Relaxed structures from a DFT study of a free-standing (010) film of 6 cation layers cut from monoclinic (P21/c) HfO2; with 2 HF taken up on each face per 26 Å² cell

They can include metastable forms, forms that only their symmetry keeps from distorting, and reference structures, such as a clean host or a free molecule. Many lattices were held, and may come from another functional. Learned potentials proposed many of the starting structures, and made any amorphous part.

A film (4 F, 4 H, 12 Hf and 24 O atoms), relaxed in r2SCAN+rVV10:
44
Lattice="5.0868 0 0 0.8486 5.1799 0 0 0 30.3" pbc="T T F"
H 3.822 0.395 7.039
F 0.598 0.636 7.006
H 1.272 4.022 7.221
F 3.227 2.587 7.451
O 3.125 0.084 7.635
O 0.87 3.341 7.781
Hf 1.703 1.504 8.404
Hf 4.265 3.674 8.936
O 5.049 1.759 9.498
O 2.244 0.078 9.936
O 2.713 2.665 10.01
O 5.424 4.339 10.45
Hf 3.868 1.074 11.033
Hf 2.087 4.097 11.489
O 0.507 0.832 12.099
O 3.23 2.486 12.509
O 3.652 5.078 12.601
O 0.942 3.425 13.038
Hf 1.662 1.506 13.639
Hf 4.283 3.662 14.071
O 5.001 1.742 14.677
O 2.292 0.092 15.106
O 2.716 2.682 15.194
O 5.425 4.332 15.622
Hf 3.859 1.072 16.229
Hf 2.086 4.096 16.66
O 0.518 0.836 17.261
O 3.228 2.489 17.699
O 3.654 5.077 17.791
O 0.932 3.423 18.201
Hf 1.663 1.508 18.811
Hf 4.293 3.666 19.267
O 5.001 1.751 19.85
O 2.29 0.077 20.29
O 2.669 2.67 20.363
O 5.474 4.351 20.802
Hf 3.841 1.086 21.364
Hf 2.128 4.096 21.895
O 0.447 0.753 22.519
O 3.55 2.676 22.665
F 2.804 0 22.849
H 0.849 1.435 23.079
H 4.248 2.989 23.26
F 1.024 3.229 23.294

A film (4 F, 4 H, 12 Hf and 24 O atoms), relaxed in r2SCAN+rVV10:
44
Lattice="5.0868 0 0 0.8486 5.1799 0 0 0 30.3" pbc="T T F"
F 0.458 0.771 7.012
H 3.928 1.781 7.028
H 1.221 4.028 7.157
O 3.306 2.399 7.447
F 3.677 5.075 7.507
O 0.904 3.403 7.824
Hf 1.672 1.494 8.389
Hf 4.232 3.663 8.916
O 5.063 1.808 9.534
O 2.284 0.112 9.901
O 2.704 2.694 10.016
O 5.427 4.371 10.425
Hf 3.867 1.095 11.034
Hf 2.075 4.117 11.48
O 0.509 0.846 12.097
O 3.227 2.505 12.51
O 3.65 5.095 12.59
O 0.937 3.439 13.022
Hf 1.663 1.523 13.633
Hf 4.28 3.68 14.063
O 5.003 1.764 14.673
O 2.293 0.11 15.098
O 2.716 2.701 15.189
O 5.428 4.353 15.612
Hf 3.86 1.091 16.223
Hf 2.086 4.115 16.654
O 0.518 0.853 17.256
O 3.228 2.507 17.693
O 3.655 5.095 17.785
O 0.931 3.441 18.193
Hf 1.664 1.526 18.805
Hf 4.293 3.684 19.261
O 5.002 1.769 19.845
O 2.29 0.095 20.284
O 2.67 2.688 20.358
O 5.474 4.369 20.796
Hf 3.842 1.104 21.359
Hf 2.128 4.113 21.89
O 0.447 0.77 22.514
O 3.547 2.692 22.661
F 2.804 0.016 22.844
H 0.849 1.452 23.074
H 4.246 3.005 23.255
F 1.021 3.246 23.288

A film (4 F, 4 H, 12 Hf and 24 O atoms), relaxed in r2SCAN+rVV10:
44
Lattice="5.0868 0 0 0.8486 5.1799 0 0 0 30.3" pbc="T T F"
F 0.462 0.771 7.015
H 3.931 1.782 7.031
H 1.225 4.028 7.159
O 3.309 2.401 7.45
F 3.682 5.077 7.511
O 0.907 3.404 7.827
Hf 1.675 1.495 8.393
Hf 4.236 3.663 8.92
O 5.066 1.808 9.537
O 2.287 0.113 9.904
O 2.708 2.694 10.019
O 5.431 4.372 10.428
Hf 3.871 1.096 11.038
Hf 2.079 4.117 11.484
O 0.512 0.847 12.102
O 3.231 2.505 12.515
O 3.654 5.095 12.595
O 0.941 3.44 13.026
Hf 1.666 1.524 13.638
Hf 4.285 3.681 14.068
O 5.009 1.767 14.683
O 2.296 0.112 15.103
O 2.72 2.702 15.196
O 5.433 4.357 15.616
Hf 3.861 1.092 16.23
Hf 2.091 4.115 16.66
O 0.518 0.85 17.272
O 3.23 2.506 17.704
O 3.656 5.096 17.783
O 0.937 3.437 18.197
Hf 1.656 1.528 18.815
Hf 4.296 3.687 19.261
O 5.008 1.783 19.87
O 2.285 0.106 20.28
O 2.713 2.704 20.394
O 5.492 4.399 20.762
Hf 3.813 1.075 21.379
Hf 2.102 4.087 21.906
O 0.486 0.816 22.471
F 3.26 2.489 22.787
O 3.735 4.993 22.849
H 0.802 1.44 23.139
F 0.889 3.364 23.285
H 4.358 4.374 23.268
